Relaxed point defects in ScInP2O8 (I-4m2)

Each is one defect in a periodic cell, named by the atoms that it adds and removes. Nearby atoms may have rearranged, and its site needn't be the most stable one. Unless it was free, the lattice is the bulk crystal's, which may come from another functional.

One interstitial O atom (In8O65P16Sc8, charge -1, atomic moments summing to 0.9 μB), loosely relaxed in r2SCAN:
97
Lattice="6.6422 -6.6422 5.8467 6.6422 6.6422 5.8467 -6.6422 -6.6422 5.8467" pbc="T T T"
O 0.333 -1.175 1.774
O -1.183 -3.502 3.411
O 1.214 -3.334 3.457
O 1.073 -0.114 3.939
P -0.006 -3.362 4.392
In 3.253 -0.026 4.363
O -3.322 -4.496 4.84
O 3.365 -4.502 4.854
O 3.333 -2.157 4.854
O 3.35 2.126 4.857
O -0.068 -2.154 5.349
O 0.021 -4.544 5.381
Sc -0.001 -6.626 5.837
P 3.332 -3.331 5.845
P 3.324 3.302 5.846
Sc 6.672 6.611 5.873
O -4.468 -6.572 6.281
O 2.083 -6.55 6.262
O 2.123 -0.007 6.338
O 4.521 -0.023 6.334
O 4.471 -6.774 6.365
O -2.092 -6.636 6.358
O -2.169 -3.339 6.832
O 2.149 -3.333 6.821
O 4.503 3.358 6.832
O 4.493 -3.325 6.852
P 3.235 -6.684 7.28
P -3.314 -6.638 7.291
In 6.624 -3.388 7.324
In -0.011 -3.317 7.295
P 3.327 -0.012 7.298
In 6.66 3.364 7.304
O 6.54 -5.552 7.74
O 6.65 1.163 7.74
O 0.013 -7.814 7.783
O -0.007 -5.465 7.795
O 0.008 -1.181 7.788
O 6.633 -1.194 7.774
O -3.329 -7.853 8.236
O 2.98 -7.883 8.192
O -3.342 -5.456 8.284
O 3.315 -5.487 8.253
O 3.314 -1.213 8.265
O 3.33 1.191 8.257
P 6.64 -0.002 8.743
Sc 3.329 -9.95 8.762
P 6.505 -6.746 8.771
P -0.004 -6.642 8.78
Sc -3.326 -3.333 8.762
Sc 3.317 -3.345 8.774
P -0.006 -0.007 8.775
O 5.263 -7.673 9.067
O -1.211 -3.337 9.245
O 1.195 -3.349 9.24
O 7.84 -3.336 9.247
O -1.202 -9.957 9.259
O 1.197 -9.988 9.279
O 5.447 -3.29 9.319
O 5.465 0.01 9.736
O 7.816 0.015 9.724
O -1.195 -6.664 9.752
O 1.159 -6.623 9.781
O 1.176 0.006 9.75
O 5.537 -5.947 9.981
P -0.008 -9.974 10.236
In 3.402 -6.655 10.203
P -0.006 -3.338 10.207
In 3.327 0.005 10.213
In 9.964 -0.015 10.226
P 6.67 -3.283 10.251
O 3.304 -8.796 10.698
O 3.277 -4.493 10.695
O 9.919 -2.172 10.697
O 3.302 -2.145 10.709
O 0.003 -2.125 11.135
O -0.028 -11.177 11.193
O -0.007 -8.776 11.197
O -0.017 -4.523 11.184
O 6.681 -2.058 11.178
O 6.765 -4.425 11.28
P 3.305 -9.973 11.683
Sc 0.003 -6.652 11.681
Sc 6.649 -6.588 11.703
P 3.315 -3.328 11.688
O 2.124 -6.66 12.184
O 4.527 -6.692 12.22
O 2.128 -9.986 12.669
O 8.804 -3.384 12.688
O 2.156 -3.349 12.692
O 4.507 -3.33 12.657
P 3.312 -6.665 13.154
In 6.662 -3.298 13.174
O 6.63 -5.466 13.641
O 3.294 -7.862 14.127
O 3.325 -5.458 14.113
Sc 3.319 -3.332 14.606
O 5.459 -6.658 15.606

One interstitial Sc atom (In8O64P16Sc9, charge +3), loosely relaxed in r2SCAN:
97
Lattice="6.6422 -6.6422 5.8467 6.6422 6.6422 5.8467 -6.6422 -6.6422 5.8467" pbc="T T T"
O 0.124 -1.188 2.248
O -1.253 -3.464 3.373
O 1.153 -3.545 3.447
Sc 1.63 -1.604 3.786
O 1.107 0.324 3.903
P -0.129 -3.487 4.375
In 3.648 0.313 4.448
O 3.428 -4.537 4.838
O 3.291 -2.199 4.806
O -3.293 -4.522 4.867
O 3.32 2.27 4.859
O 0.067 -2.119 5.118
O -0.128 -4.549 5.436
P 3.342 -3.385 5.846
P -3.3 -3.332 5.84
O 2.168 -0.045 6.204
O 2.146 -6.614 6.345
O -2.133 -6.724 6.4
O 4.561 -6.695 6.354
O -4.557 -6.598 6.4
O 4.566 -0.005 6.369
O 2.125 -3.378 6.765
O -2.118 -3.28 6.826
O 4.507 -3.278 6.811
O 4.505 3.384 6.835
In 6.609 3.222 7.235
P -3.339 -6.605 7.322
P 3.349 -6.633 7.308
In 6.657 -3.284 7.298
P 3.308 -0.027 7.28
In -0.003 -3.331 7.359
O 6.507 -5.431 7.684
O 0.043 -1.159 7.707
O 6.655 1.146 7.749
O 0.083 -7.815 7.765
O 0.015 -5.463 7.802
O 6.672 -1.185 7.799
O 3.357 -5.414 8.247
O 3.284 -1.222 8.236
O 3.25 1.188 8.211
O 3.345 -7.824 8.286
O -3.248 -5.413 8.295
O -3.431 -7.797 8.368
P 0.088 -6.649 8.756
P 6.515 -6.454 8.777
Sc 3.325 -3.327 8.781
P 0.023 -0.024 8.752
P 6.643 -0.003 8.775
O -1.132 -9.93 9.245
O 1.245 -9.964 9.262
O -1.203 -3.271 9.288
O 1.202 -3.286 9.263
O 5.427 -3.316 9.278
O 7.829 -3.337 9.258
O 5.455 0.015 9.747
O -1.071 -6.726 9.762
O 1.236 -6.636 9.759
O 5.402 -6.476 9.798
O 1.183 -0.038 9.755
O 7.811 0.051 9.77
P 0.061 -9.968 10.229
In 3.306 -6.643 10.223
P 0.009 -3.305 10.234
P 6.633 -3.283 10.225
In 3.329 -0.001 10.218
In 9.953 -0.016 10.248
O 3.343 -8.804 10.69
O 3.286 -4.488 10.729
O 3.292 -2.129 10.717
O 9.952 -2.075 10.698
O 0.014 -11.182 11.155
O 0.053 -8.779 11.2
O -0.005 -4.541 11.156
O 6.634 -4.45 11.244
O 6.656 -2.073 11.166
O 0.031 -2.133 11.253
Sc 0.079 -6.685 11.712
P 3.308 -3.303 11.696
P 9.969 -3.213 11.71
Sc 6.656 -0.03 11.708
Sc 6.583 -6.477 11.765
O 2.141 -6.669 12.188
O 4.539 -6.681 12.195
O 2.167 -9.988 12.678
O 4.524 -3.311 12.66
O 8.799 -3.248 12.687
O 2.176 -3.309 12.755
P 3.335 -6.704 13.14
In 6.703 -3.271 13.141
O 6.665 -5.453 13.645
O 3.306 -7.873 14.116
O 3.361 -5.503 14.107
Sc 3.577 -3.559 14.533
Sc 3.308 -9.908 14.596
Sc 9.937 -3.318 14.611
O 5.478 -6.687 15.57
Sc 6.633 -6.621 17.459

One interstitial Sc atom (In8O64P16Sc9, charge +2, atomic moments summing to 0.9 μB), loosely relaxed in r2SCAN:
97
Lattice="6.6422 -6.6422 5.8467 6.6422 6.6422 5.8467 -6.6422 -6.6422 5.8467" pbc="T T T"
O 0.16 -1.156 2.244
O -1.188 -3.4 3.375
O 1.24 -3.448 3.453
Sc 1.76 -1.416 3.914
O 1.009 0.447 3.907
P -0.042 -3.411 4.364
In 3.673 0.325 4.446
O 3.371 -2.288 4.842
O 3.442 -4.61 4.862
O -3.272 -4.519 4.857
O 3.344 2.285 4.856
O 0.11 -2.068 5.154
O -0.072 -4.503 5.406
P -3.291 -3.339 5.838
P 3.369 -3.448 5.86
O -2.127 -6.732 6.343
O -4.554 -6.584 6.335
O 2.135 -6.638 6.344
O 2.088 -0.068 6.312
O 4.555 -6.742 6.368
O 4.541 0.001 6.406
O 2.15 -3.414 6.788
O 4.522 -3.35 6.849
O -2.11 -3.285 6.825
O 4.51 3.388 6.845
P -3.34 -6.657 7.276
P 3.336 -6.662 7.308
In 0.015 -3.316 7.346
In 6.659 -3.282 7.299
P 3.277 -0.038 7.303
In 6.64 3.278 7.263
O 6.446 -5.423 7.666
O -0.006 -1.163 7.722
O 0.08 -7.804 7.76
O 0.022 -5.453 7.785
O 6.669 -1.168 7.793
O 6.663 1.174 7.754
O -3.451 -7.915 8.189
O -3.244 -5.45 8.226
O 3.343 -5.441 8.239
O 3.245 1.181 8.243
O 3.313 -7.853 8.285
O 3.295 -1.237 8.264
P 0.102 -6.636 8.746
P 6.477 -6.445 8.773
Sc 3.33 -3.349 8.78
P -0.003 -0.023 8.757
P 6.642 0.017 8.768
Sc 3.314 3.31 8.771
O -1.143 -9.929 9.237
O 1.242 -9.952 9.261
O -1.204 -3.275 9.285
O 1.198 -3.295 9.269
O 5.433 -3.301 9.284
O 7.832 -3.326 9.264
O 1.25 -6.621 9.749
O 1.168 -0.038 9.743
O 5.457 0.034 9.738
O -1.039 -6.702 9.762
O 5.346 -6.512 9.779
O 7.81 0.058 9.764
P 0.049 -9.961 10.222
In 3.294 -6.662 10.226
P 0.003 -3.306 10.238
P 6.635 -3.267 10.232
In 3.321 -0.017 10.214
In 9.948 -0.035 10.243
O 3.345 -8.809 10.693
O 3.311 -4.513 10.7
O 3.288 -2.158 10.722
O 9.946 -2.076 10.702
O 0.012 -11.177 11.145
O 0.042 -8.773 11.199
O -0.022 -4.534 11.167
O 0.027 -2.128 11.249
O 6.663 -2.054 11.166
O 6.611 -4.424 11.263
Sc 0.063 -6.668 11.716
P 3.309 -3.342 11.688
P 9.975 -3.211 11.716
Sc 6.647 -0.002 11.691
Sc 6.562 -6.464 11.765
O 2.126 -6.671 12.191
O 4.522 -6.682 12.199
O 2.17 -9.996 12.671
O 2.16 -3.395 12.713
O 4.511 -3.349 12.663
O 8.8 -3.269 12.687
P 3.321 -6.702 13.147
In 6.688 -3.263 13.149
O 6.625 -5.451 13.653
O 3.295 -7.885 14.111
O 3.35 -5.507 14.114
Sc 3.517 -3.53 14.547
Sc 3.312 -9.937 14.586
O 5.463 -6.688 15.588
Sc 6.631 -6.614 17.469

One interstitial P atom (In8O64P17Sc8, charge +5), loosely relaxed in r2SCAN:
97
Lattice="6.6422 -6.6422 5.8467 6.6422 6.6422 5.8467 -6.6422 -6.6422 5.8467" pbc="T T T"
O 0.023 -1.279 1.868
P 1.655 -1.564 2.192
O -1.056 -3.242 3.312
O 1.383 -2.801 3.312
O 1.327 -0.317 3.404
P 0.066 -3.143 4.34
In 3.473 0.068 4.526
O 3.225 2.168 4.835
O -3.33 -4.539 4.866
O 3.362 -4.521 4.92
O 3.443 -2.159 4.882
O 0.306 -4.402 5.125
O 0.009 -1.992 5.323
P -3.274 -3.347 5.846
P 3.37 -3.311 5.9
O -2.187 -6.651 6.296
O 2.139 -0.008 6.27
O 4.52 -6.671 6.383
O 2.128 -6.616 6.389
O 4.567 0.09 6.393
O -4.646 -6.974 6.812
O -2.078 -3.387 6.803
O 2.172 -3.284 6.849
O 4.343 3.344 6.829
O 4.529 -3.342 6.891
In 6.322 3.045 7.123
In 0.03 -3.316 7.279
In 6.655 -3.265 7.32
P 3.312 0.03 7.291
P -3.2 -6.593 7.37
P 3.318 -6.628 7.357
O -0.036 -7.808 7.723
O -0.031 -5.464 7.709
O 6.532 -5.48 7.708
O 6.591 -1.169 7.788
O 0.006 -1.145 7.806
O 6.812 1.165 7.805
O 3.318 -1.172 8.245
O 3.259 1.241 8.235
O -3.344 -7.945 8.345
O 3.346 -7.827 8.318
O -3.217 -5.472 8.341
O 3.347 -5.434 8.343
P -0.001 -6.632 8.715
P 6.519 -6.58 8.699
Sc 3.273 -9.92 8.776
Sc 3.289 -3.3 8.769
P 0.029 0.02 8.798
P 6.681 -0.015 8.783
O 7.768 -3.354 9.233
O -1.238 -3.334 9.224
O 1.174 -3.278 9.231
O -1.092 -9.99 9.271
O 1.268 -9.924 9.283
O 5.347 -3.397 9.327
O -1.174 -6.688 9.711
O 1.163 -6.637 9.708
O 5.532 -6.643 9.791
O 7.844 -0.107 9.778
O 1.174 -0.015 9.834
O 5.508 0.097 9.769
In 3.386 0.051 10.099
P 6.583 -3.357 10.228
P -0.038 -3.314 10.168
P 0.104 -9.962 10.258
In 3.255 -6.636 10.261
In 9.932 -0.043 10.255
O 3.398 -8.814 10.704
O 9.891 -2.134 10.673
O 3.292 -2.017 10.73
O 3.01 -4.394 10.915
O -0.019 -4.559 11.108
O 0.075 -11.166 11.206
O 0.037 -8.764 11.207
O 6.659 -4.574 11.185
O 6.569 -2.151 11.189
O -0.096 -2.147 11.177
Sc 0.049 -6.699 11.663
P 9.831 -3.297 11.662
P 3.254 -3.155 11.723
Sc 6.725 -0.026 11.659
Sc 6.586 -6.589 11.854
O 2.113 -6.723 12.179
O 4.502 -6.552 12.179
O 2.199 -9.987 12.698
O 8.691 -3.267 12.668
O 4.369 -3.254 12.75
O 1.952 -2.833 12.797
P 3.304 -6.644 13.147
In 6.636 -3.289 13.134
O 6.702 -5.436 13.67
O 3.379 -7.83 14.11
O 3.227 -5.43 14.103
Sc 3.321 -9.9 14.603
Sc 3.603 -3.54 14.801
O 5.449 -6.574 15.586
Sc 6.492 -6.605 17.404

One interstitial P atom (In8O64P17Sc8, charge +4, atomic moments summing to 0.7 μB), loosely relaxed in r2SCAN:
97
Lattice="6.6422 -6.6422 5.8467 6.6422 6.6422 5.8467 -6.6422 -6.6422 5.8467" pbc="T T T"
O -0.296 -1.129 1.968
P 1.475 -1.473 2.423
O -1.088 -3.281 3.308
O 1.304 -2.773 3.389
O 1.183 -0.219 3.452
P -0.036 -3.152 4.39
In 3.509 0.08 4.53
O -3.291 -4.546 4.85
O 3.421 -2.113 4.829
O 3.274 2.172 4.846
O 3.314 -4.472 4.853
O 0.226 -4.395 5.184
O -0.097 -1.971 5.324
P -3.267 -3.363 5.84
P 3.352 -3.275 5.843
O -2.216 -6.679 6.331
O 4.487 -6.624 6.317
O 2.15 -0.005 6.278
O 2.097 -6.648 6.372
O 4.577 0.057 6.417
O -4.708 -6.655 6.649
O -2.079 -3.396 6.814
O 4.519 -3.313 6.832
O 2.16 -3.246 6.806
O 4.437 3.313 6.831
In 6.484 3.096 7.121
P 3.302 -6.623 7.318
P -3.332 -6.535 7.31
In 0.043 -3.31 7.308
In 6.66 -3.232 7.296
P 3.317 0.015 7.312
O -0.028 -7.808 7.726
O -0.028 -5.462 7.727
O 6.428 -5.353 7.746
O 0.049 -1.153 7.799
O 6.633 -1.155 7.787
O 6.767 1.171 7.818
O -3.502 -7.903 8.3
O 3.377 -7.817 8.291
O 3.327 -5.42 8.266
O 3.309 -1.189 8.265
O 3.265 1.217 8.26
O -3.224 -5.486 8.379
P 0.007 -6.64 8.719
P 6.336 -6.466 8.713
Sc 3.301 -9.951 8.765
Sc 3.333 -3.322 8.768
P 0.042 0.004 8.801
P 6.672 -0.007 8.794
O 1.209 -3.298 9.241
O 7.829 -3.327 9.221
O -1.116 -9.961 9.254
O 1.261 -9.921 9.273
O -1.202 -3.282 9.251
O 5.419 -3.315 9.304
O -1.152 -6.702 9.725
O 1.176 -6.652 9.707
O 7.834 -0.056 9.788
O 1.184 -0.019 9.832
O 5.492 0.049 9.778
O 5.434 -6.477 9.88
P 0.079 -9.958 10.234
In 3.252 -6.649 10.249
P 0.006 -3.317 10.187
P 6.649 -3.326 10.216
In 3.353 -0.025 10.161
In 9.939 -0.024 10.253
O 3.406 -8.822 10.702
O 3.296 -4.502 10.71
O 9.942 -2.132 10.698
O 3.25 -2.13 10.776
O -0.012 -4.579 11.091
O 0.046 -11.166 11.174
O 0.043 -8.761 11.199
O 6.734 -4.554 11.157
O 0.004 -2.161 11.228
O 6.651 -2.135 11.191
Sc 13.161 0.054 11.586
Sc 0.054 -6.689 11.675
P 3.3 -3.345 11.71
P 9.911 -3.298 11.683
Sc 6.696 -0.033 11.671
Sc 6.59 -6.562 11.861
O 2.135 -6.683 12.187
O 4.537 -6.622 12.243
O 2.199 -10.019 12.679
O 2.137 -3.414 12.747
O 4.499 -3.351 12.691
O 8.764 -3.282 12.69
In 6.677 -3.29 13.13
P 3.322 -6.689 13.167
O 6.702 -5.441 13.683
O 3.325 -7.884 14.113
O 3.294 -5.502 14.157
Sc 3.334 -9.926 14.616
Sc 3.563 -3.533 14.652
O 5.469 -6.633 15.59

One interstitial In atom (In9O64P16Sc8, charge +3), loosely relaxed in r2SCAN:
97
Lattice="6.6422 -6.6422 5.8467 6.6422 6.6422 5.8467 -6.6422 -6.6422 5.8467" pbc="T T T"
O -0.167 -1.265 1.871
In 1.613 1.61 2.036
O -1.237 -3.316 3.429
O 1.173 -3.328 3.395
O 1.163 0.059 3.629
P -0.02 -3.327 4.371
In 3.421 -0.059 4.449
O 3.246 -4.511 4.839
O 3.303 2.149 4.762
O -3.281 -4.557 4.943
O 3.242 -2.163 4.851
O -0.045 -4.531 5.332
O 0.042 -2.12 5.332
P -3.266 -3.32 5.83
P 3.202 -3.343 5.819
P 3.3 3.275 5.83
Sc -0.021 -0.04 5.901
O -2.064 -6.848 6.241
O 4.443 -6.679 6.277
O 2.13 0.015 6.276
O 2.068 -6.648 6.358
O 4.538 -0.035 6.377
O -4.489 -6.649 6.526
O 2.064 -3.376 6.83
O 4.36 -3.348 6.824
O 4.484 3.247 6.797
O -2.125 -3.233 6.851
In 6.318 -3.01 7.224
P -3.129 -6.825 7.299
P 3.276 -6.681 7.299
In 0.001 -3.36 7.28
P 3.299 -0.018 7.297
In 6.641 3.281 7.299
O -0.005 -7.861 7.79
O 6.281 -5.565 7.793
O -0.059 -5.503 7.756
O 0.047 -1.19 7.799
O 6.728 -1.089 7.755
O 6.629 1.215 7.766
O 3.305 -7.894 8.236
O -3.047 -5.531 8.218
O 3.255 -1.233 8.238
O -3.171 -7.932 8.321
O 3.339 -5.489 8.27
O 3.285 1.172 8.274
Sc 3.321 3.293 8.741
P 6.441 -6.811 8.758
P 0.004 -6.668 8.754
Sc 3.259 -3.366 8.778
P 0.017 -0.001 8.767
P 6.641 0.065 8.767
Sc 9.953 3.266 8.766
O 7.82 -3.401 9.178
O 5.422 -3.265 9.224
O -1.196 -10.066 9.31
O 1.218 -10.033 9.292
O 1.222 -3.366 9.254
O -1.15 -3.298 9.267
O 1.185 -6.628 9.731
O 5.455 -0.019 9.718
O 5.408 -6.838 9.845
O -1.143 -6.657 9.782
O 1.148 0.028 9.815
O 7.807 0.059 9.759
P 0.018 -10.003 10.243
In 3.277 -6.66 10.228
P 6.608 -3.36 10.205
P 0.052 -3.33 10.23
In 3.318 -0.038 10.175
In 9.904 0.04 10.231
O 3.291 -8.809 10.696
O 3.344 -4.51 10.694
O 3.274 -2.157 10.692
O 9.954 -2.142 10.725
O -0.008 -8.741 11.145
O 6.597 -4.591 11.105
O 6.718 -2.163 11.141
O 0.016 -4.524 11.183
O 0.036 -2.125 11.175
O 0.03 -11.14 11.324
Sc 13.104 -0.083 11.6
Sc 0.04 -6.585 11.661
P 3.328 -3.334 11.684
Sc 6.673 -0.015 11.664
O 4.539 -6.66 12.222
O 2.135 -6.62 12.174
O 2.167 -9.954 12.697
O 8.766 -3.391 12.654
O 2.159 -3.329 12.682
O 4.519 -3.321 12.655
P 3.324 -6.603 13.144
In 6.638 -3.343 13.153
O 6.669 -5.484 13.608
O 3.282 -7.79 14.138
O 3.318 -5.417 14.106
Sc 3.541 -9.721 14.694
O 5.444 -6.648 15.568

One interstitial In atom (In9O64P16Sc8, charge +1), loosely relaxed in r2SCAN:
97
Lattice="6.6422 -6.6422 5.8467 6.6422 6.6422 5.8467 -6.6422 -6.6422 5.8467" pbc="T T T"
O 0.121 -1.094 2.151
Sc -3.321 -3.322 2.942
O -1.198 -3.372 3.382
O 1.216 -3.405 3.446
In 1.824 -1.364 3.801
O 0.828 0.606 3.888
P -0.056 -3.366 4.38
In 3.608 0.269 4.492
O 3.616 -2.387 4.844
O 3.395 -4.678 4.893
O -3.297 -4.49 4.861
O 3.38 2.262 4.856
O 0.057 -2.053 5.199
O -0.054 -4.49 5.391
P 3.42 -3.49 5.869
P -3.298 -3.326 5.852
O -2.087 -6.577 6.244
O 2.095 -6.681 6.338
O -4.527 -6.578 6.326
O 4.513 -6.777 6.38
O 4.526 0.029 6.44
O 2.039 0.049 6.484
O 2.176 -3.353 6.766
O -2.113 -3.297 6.833
O 4.52 3.385 6.848
O 4.531 -3.456 6.92
P -3.27 -6.652 7.226
P 3.288 -6.69 7.309
In 0.033 -3.296 7.332
In 6.661 -3.287 7.309
In 6.645 3.288 7.266
P 3.279 0.003 7.362
O 6.339 -5.401 7.617
O -0.037 -1.168 7.735
O 6.672 1.178 7.75
O 0.001 -7.787 7.77
O 0.041 -5.435 7.789
O 6.665 -1.168 7.775
O -3.217 -7.992 7.958
O -3.23 -5.47 8.207
O 3.264 -5.462 8.23
O 3.249 -7.88 8.28
O 3.326 -1.222 8.296
O 3.323 1.206 8.327
P 6.381 -6.412 8.745
Sc -3.313 -3.33 8.746
P 0.06 -6.617 8.753
Sc 3.332 -3.349 8.786
P -0.012 -0.024 8.764
P 6.653 0.015 8.756
O -1.103 -9.985 9.211
O 1.262 -9.917 9.267
O -1.193 -3.275 9.284
O 1.205 -3.275 9.262
O 5.434 -3.309 9.314
O 7.835 -3.311 9.278
O 5.237 -6.599 9.72
O 1.169 -0.046 9.737
O 5.475 0.029 9.723
O 7.826 0.047 9.741
O 1.209 -6.655 9.76
O -1.068 -6.628 9.781
P 0.066 -9.968 10.221
In 3.24 -6.659 10.237
P 0.012 -3.304 10.234
In 9.954 -0.072 10.242
In 3.324 -0.008 10.222
P 6.641 -3.261 10.251
O 3.339 -8.788 10.724
O 3.269 -4.514 10.684
O 9.944 -2.106 10.7
O 3.314 -2.162 10.758
O 0.049 -11.185 11.135
O 0.011 -8.779 11.196
O 0.007 -4.528 11.167
O 0.036 -2.128 11.245
O 6.668 -2.039 11.175
O 6.609 -4.398 11.302
Sc 0.035 -6.658 11.71
P 3.308 -3.363 11.703
P 9.987 -3.24 11.717
Sc 6.65 0.014 11.671
Sc 6.572 -6.46 11.755
O 2.116 -6.673 12.207
O 4.52 -6.662 12.199
O 2.167 -9.989 12.693
O 4.518 -3.456 12.652
O 2.156 -3.415 12.725
O 8.81 -3.308 12.684
P 3.325 -6.705 13.151
In 6.693 -3.256 13.157
O 6.597 -5.451 13.67
O 3.311 -7.901 14.102
O 3.343 -5.521 14.131
Sc 3.553 -3.54 14.567
O 5.466 -6.696 15.613
Sc 6.636 -6.627 17.494

One interstitial In atom (In9O64P16Sc8, charge +2, atomic moments summing to 0.9 μB), loosely relaxed in r2SCAN:
97
Lattice="6.6422 -6.6422 5.8467 6.6422 6.6422 5.8467 -6.6422 -6.6422 5.8467" pbc="T T T"
O -0.109 -1.362 1.911
P -0.216 -0.24 2.921
O -1.207 -3.358 3.443
O 1.207 -3.375 3.397
O 1.125 0.089 3.646
P 0.016 -3.355 4.372
In 3.375 -0.037 4.431
O 3.276 -4.508 4.837
O 3.246 -2.157 4.839
O 3.391 2.135 4.799
O -3.274 -4.523 4.924
O -0.004 -4.554 5.337
O 0.095 -2.138 5.316
P -3.192 -3.286 5.82
P 3.21 -3.336 5.811
P 3.345 3.278 5.834
Sc -0.025 -0.041 5.893
O -2.135 -6.759 6.276
O 4.415 -6.701 6.254
O 2.126 0.007 6.28
O 2.047 -6.643 6.353
O 4.531 -0.035 6.367
O -4.573 -6.588 6.513
O 2.075 -3.376 6.826
O 4.355 -3.319 6.824
O -2.029 -3.247 6.821
O 4.508 3.255 6.833
In 6.32 -3.014 7.194
P -3.235 -6.746 7.305
P 3.262 -6.678 7.287
In 0.038 -3.364 7.282
P 3.301 -0.02 7.294
In 6.656 3.245 7.298
O -0.027 -7.849 7.793
O 6.152 -5.719 7.785
O -0.063 -5.496 7.768
In 8.064 -4.875 7.842
O 0.047 -1.202 7.78
O 6.677 -1.084 7.75
O 6.636 1.206 7.77
O 3.295 -7.886 8.227
O -3.206 -5.462 8.232
O 3.267 -1.231 8.239
O -3.251 -7.878 8.306
O 3.324 -5.485 8.26
O 3.283 1.172 8.268
Sc 3.339 3.301 8.743
P -0.016 -6.665 8.76
Sc 3.298 -3.358 8.781
Sc -3.097 -3.106 8.834
P 0.02 -0.026 8.766
P 6.628 0.055 8.772
O -1.2 -10.03 9.242
O 1.223 -10.008 9.251
O 1.247 -3.369 9.263
O -1.129 -3.319 9.254
O 5.471 -3.274 9.271
O 7.954 -3.354 9.415
O 1.168 -6.636 9.738
O 5.442 -0.004 9.731
O -1.175 -6.648 9.773
O 1.158 -0.029 9.804
O 7.795 0.017 9.76
O 5.403 -6.923 9.876
P 0.009 -10.023 10.192
In 3.277 -6.655 10.223
P 0.063 -3.344 10.226
In 3.305 -0.013 10.182
In 9.898 0.03 10.223
P 6.649 -3.339 10.26
O 3.385 -8.791 10.655
O 3.35 -4.504 10.689
O 3.291 -2.143 10.692
O 10.032 -2.149 10.726
O -0.021 -8.764 11.101
O -0.009 -11.218 11.163
O 6.585 -4.577 11.169
O 0.027 -4.542 11.178
O 0.034 -2.143 11.173
O 6.656 -2.142 11.217
Sc 13.095 -0.102 11.609
Sc 0.023 -6.61 11.657
P 3.331 -3.325 11.679
Sc 6.639 -0.02 11.685
O 2.133 -6.643 12.174
O 4.537 -6.637 12.23
O 8.793 -3.376 12.635
O 2.296 -9.837 12.695
O 2.154 -3.326 12.665
O 4.505 -3.313 12.664
P 3.321 -6.606 13.15
In 6.647 -3.346 13.148
O 6.679 -5.498 13.625
O 3.313 -7.786 14.149
O 3.289 -5.413 14.107
Sc 3.319 -3.357 14.595
O 5.445 -6.686 15.56

O in place of one Sc atom (In8O65P16Sc7, charge +1, atomic moments summing to 1.8 μB), loosely relaxed in r2SCAN:
96
Lattice="6.6422 -6.6422 5.8467 6.6422 6.6422 5.8467 -6.6422 -6.6422 5.8467" pbc="T T T"
O 0.147 -1.438 2.249
Sc 3.314 -3.305 2.921
P -0.01 -0.206 3.021
O 1.237 -3.488 3.428
O -1.194 -3.407 3.43
O 1.177 0.201 3.867
P 0.028 -3.376 4.362
In 3.343 0.022 4.392
O 3.348 -4.486 4.834
O 3.327 2.171 4.844
O -3.312 -4.494 4.859
O 3.309 -2.133 4.852
O 0.075 -2.136 5.28
O -0.007 -4.539 5.382
P -3.306 -3.309 5.833
P 3.332 -3.317 5.829
O 2.206 -6.627 6.336
O 4.503 -6.381 6.316
O 2.106 0.009 6.343
O 4.502 0.006 6.344
O -2.058 -6.662 6.376
O -4.472 -6.609 6.39
O 5.927 -6.484 6.527
O -2.131 -3.287 6.817
O 2.168 -3.346 6.829
O 4.51 -3.317 6.818
O 4.513 3.305 6.827
In 6.655 -3.297 7.235
P -3.273 -6.63 7.323
In 0.02 -3.334 7.275
P 3.304 0.003 7.315
In 6.659 3.29 7.251
P 3.287 -6.612 7.396
O 0.043 -7.82 7.739
O 6.32 -5.699 7.689
O -0.014 -1.181 7.731
O 0.057 -5.476 7.768
O 6.632 -1.188 7.787
O 6.621 1.155 7.754
O 3.444 -7.849 8.236
O -3.3 -7.822 8.306
O -3.239 -5.422 8.282
O 3.307 -5.433 8.342
O 3.303 -1.199 8.273
O 3.295 1.198 8.281
P 0.037 -6.655 8.747
Sc -3.304 -3.325 8.757
Sc 3.33 -3.287 8.774
P 6.612 -0.003 8.762
Sc 3.359 3.286 8.765
O 1.226 -9.901 9.221
O -1.184 -3.357 9.235
O 5.451 -3.396 9.212
O 7.836 -3.421 9.199
O 1.22 -3.334 9.242
O -1.184 -9.931 9.253
O 1.189 -0.022 9.639
O -1.147 -6.653 9.724
O 1.218 -6.678 9.722
O 5.436 0.005 9.75
O 5.457 -6.716 9.831
O 7.792 0.016 9.756
P 0.033 -9.888 10.196
P 0.017 -3.366 10.205
P 6.646 -3.359 10.185
In 9.925 0.023 10.178
In 3.317 -6.641 10.289
In 3.266 0.004 10.3
O 3.329 -8.786 10.679
O 3.348 -4.491 10.715
O 3.347 -2.141 10.695
O 9.997 -2.113 10.707
O 0.013 -8.669 11.138
O 0.029 -4.601 11.129
O 6.667 -2.131 11.109
O 0.074 -11.056 11.176
O 6.626 -4.52 11.199
O -0.007 -2.189 11.171
Sc -0.005 -6.637 11.682
Sc 6.645 -6.635 11.706
P 3.341 -3.311 11.694
P 9.981 -3.301 11.685
Sc 6.619 -0.004 11.664
O 4.523 -6.654 12.214
O 2.119 -6.639 12.198
O 2.163 -9.94 12.673
O 2.162 -3.317 12.674
O 4.512 -3.294 12.686
O 8.805 -3.292 12.67
In 6.658 -3.31 13.118
P 3.316 -6.641 13.162
O 6.622 -5.468 13.602
O 3.296 -7.841 14.125
O 3.323 -5.434 14.112
P 6.617 -6.654 14.584
O 5.421 -6.664 15.503
